Relaxed structures: Cs2Cu3HfF12

One point defect at a time was put into Cs2Cu3HfF12: F interstitial; Cu interstitial. The perfect cell has 36 atoms. Its lattice was held, and the atoms relaxed.

Cs2Cu3HfF12 (R-3m), spin-polarized, not the ground state, relaxed in r2SCAN:
{"group": "R-3m", "cell": {"a": 7.129, "c": 20.514}, "sites": [["Cs", "6c", 0, 0, 0.3955], ["Cu", "9d", 0, 0.5, 0.5], ["F", "18h", 0.0642, 0.5321, 0.6122], ["F", "18h", 0.0717, 0.5359, 0.848], ["Hf", "3a", 0, 0, 0]]}

Cs2Cu3HfF12 (R-3m), spin-polarized, not the ground state, relaxed in PBEsol (doubtful):
{"group": "R-3m", "cell": {"a": 7.104, "c": 20.627}, "sites": [["Cs", "6c", 0, 0, 0.3957], ["Cu", "9d", 0, 0.5, 0.5], ["F", "18h", 0.0623, 0.5312, 0.6129], ["F", "18h", 0.0746, 0.5373, 0.8469], ["Hf", "3a", 0, 0, 0]]}

A neutral F interstitial in Cs2Cu3HfF12 (R-3m), 36-atom cell, spin-polarized, not the ground state, relaxed in r2SCAN:
37
Lattice="-3.5647 -6.1742 0 3.5647 -6.1742 0 0 4.1161 13.6762" pbc="T T T"
Hf -3.549 -6.145 0.01
F 2.175 -5.275 1.147
F 0.085 -1.607 1.132
F -2.121 -5.327 1.198
Cs -0.065 -8.206 1.282
F -1.315 -3.259 2.795
F 0.002 -5.689 3.083
F 1.39 -3.273 3.22
Cu -1.756 -5.041 3.362
Cu 1.78 -5.127 3.461
Cu -0.016 -2.05 3.546
F 0.011 -10.667 3.578
F -2.212 -6.861 3.74
F 2.146 -6.979 3.762
F -1.359 -4.246 5.188
Cs -0.147 -8.409 5.7
F 1.462 -4.982 5.742
F 0.225 -2.458 5.719
F -1.057 -5.96 6.847
Hf -0.055 -4.214 6.834
F -1.487 -3.285 7.911
F 1.316 -3.069 7.925
Cs -0.077 -0.22 7.972
F 0.596 -5.336 8.476
F 2.289 -1.233 9.946
F 0.012 2.483 9.911
Cu 1.796 -3.101 10.127
F -2.115 -1.21 10.097
Cu -1.767 -3.082 10.211
Cu 0.077 -6.1 10.306
F 0.032 -2.494 10.451
F -1.364 -4.901 10.587
F 1.397 -4.826 10.881
Cs 0.056 -0.045 12.375
F 0.018 -6.554 12.515
F -2.093 -2.813 12.553
F 2.126 -2.796 12.58

A neutral F interstitial in Cs2Cu3HfF12 (R-3m), 36-atom cell, spin-polarized, not the ground state, relaxed in PBEsol (doubtful):
37
Lattice="-3.5521 -6.1524 0 3.5521 -6.1524 0 0 4.1016 13.7512" pbc="T T T"
Hf 0.016 -12.269 0.013
F -2.068 -5.315 1.138
F 0.087 -1.614 1.129
F 2.168 -5.278 1.187
Cs -0.039 -8.163 1.295
F -1.312 -3.248 2.891
F 0.016 -5.671 3.18
F 1.385 -3.271 3.212
Cu -1.752 -5.033 3.436
Cu 1.777 -5.102 3.478
F -0.005 -10.653 3.604
Cu -0.003 -2.037 3.556
F -2.19 -6.86 3.754
F 2.175 -6.929 3.759
F -1.447 -4.171 5.33
F 1.452 -4.94 5.736
F 0.254 -2.45 5.735
Cs -0.19 -8.417 5.804
F -1.046 -5.956 6.891
Hf -0.052 -4.197 6.871
Cs -0.079 -0.27 7.93
F -1.458 -3.27 7.995
F 1.292 -3.017 7.964
F 0.703 -5.347 8.422
F 2.259 -1.231 10.001
F 0.011 2.509 9.982
F -2.108 -1.223 10.148
Cu 1.789 -3.077 10.193
Cu 0.072 -6.085 10.309
Cu -1.757 -3.067 10.263
F 0.028 -2.489 10.531
F -1.37 -4.88 10.571
F 1.39 -4.805 10.874
Cs 0.066 -0.023 12.424
F -0.003 -6.499 12.643
F -2.136 -2.839 12.587
F 2.077 -2.775 12.687

A neutral Cu interstitial in Cs2Cu3HfF12 (R-3m), 36-atom cell, spin-polarized, not the ground state, relaxed in r2SCAN:
37
Lattice="-3.5647 -6.1742 0 3.5647 -6.1742 0 0 4.1161 13.6762" pbc="T T T"
Hf -0.021 -0.211 0.331
F 2.371 -4.776 0.564
F -1.954 -5.514 1.084
Cs -0.01 -8.315 1.174
F 0.557 -1.962 1.331
F 2.454 -6.628 2.16
F -1.28 -3.336 2.906
F 0.093 -5.867 3.213
Cu -1.734 -5.173 3.327
Cu 1.831 -5.173 3.327
Cu 0.048 -2.086 3.327
F 0.003 -10.653 3.44
F -2.188 -7.01 3.748
F 1.207 -3.718 4.493
F -0.461 -2.21 5.322
Cs 0.106 -8.205 5.48
F -1.514 -4.832 5.569
F 1.29 -5.57 6.089
Hf 0.117 -3.961 6.322
F 1.5 -2.969 7.343
F -1.255 -2.906 7.575
Cs 0.055 -0.119 7.912
F -0.294 -5.125 8.008
Cu -1.359 -3.822 9.267
F -2.139 -1.202 9.609
F 2.239 -1.294 9.774
F 0.056 2.498 9.816
Cu 0.048 -6.202 10.165
Cu 1.831 -3.115 10.165
F 0.04 -2.553 10.513
F 1.422 -4.936 10.556
F -1.329 -5.028 10.72
Cu -2.109 -2.408 11.062
F 0.39 -7.279 12.322
Cs 0.041 0.064 12.417
F -2.213 -3.324 12.754
F 2.161 -3.26 12.987

A neutral Cu interstitial in Cs2Cu3HfF12 (R-3m), 36-atom cell, spin-polarized, not the ground state, relaxed in PBEsol:
37
Lattice="-3.5521 -6.1524 0 3.5521 -6.1524 0 0 4.1016 13.7512" pbc="T T T"
Hf 0.01 -0.232 0.339
F 2.404 -4.761 0.481
F -1.949 -5.421 1.052
Cs 0.033 -8.323 1.237
F 0.625 -1.932 1.404
F 2.443 -6.574 2.143
F -1.261 -3.338 2.882
F 0.094 -5.873 3.236
Cu -1.728 -5.155 3.345
Cu 1.824 -5.155 3.345
Cu 0.048 -2.079 3.345
F 0.002 -10.588 3.454
F -2.195 -6.971 3.807
F 1.205 -3.736 4.547
F -0.529 -2.225 5.285
Cs 0.063 -8.139 5.452
F -1.507 -4.889 5.638
F 1.244 -5.549 6.209
Hf 0.086 -3.925 6.351
F 1.427 -2.793 7.269
F -1.395 -2.888 7.518
Cs -0.01 -0.196 7.933
F -0.204 -4.917 8.16
Cu -1.63 -3.849 9.182
F 0.037 2.457 9.689
F 2.231 -1.291 9.762
F -2.082 -1.214 9.754
Cu 0.048 -6.18 10.22
Cu 1.824 -3.104 10.22
F -1.375 -4.994 10.687
F 1.417 -4.917 10.679
F 0.059 -2.513 10.752
Cu -1.826 -2.359 11.259
F 0.3 -7.443 12.281
Cs 0.106 0.14 12.508
F -2.061 -3.32 12.923
F 2.221 -3.414 13.172
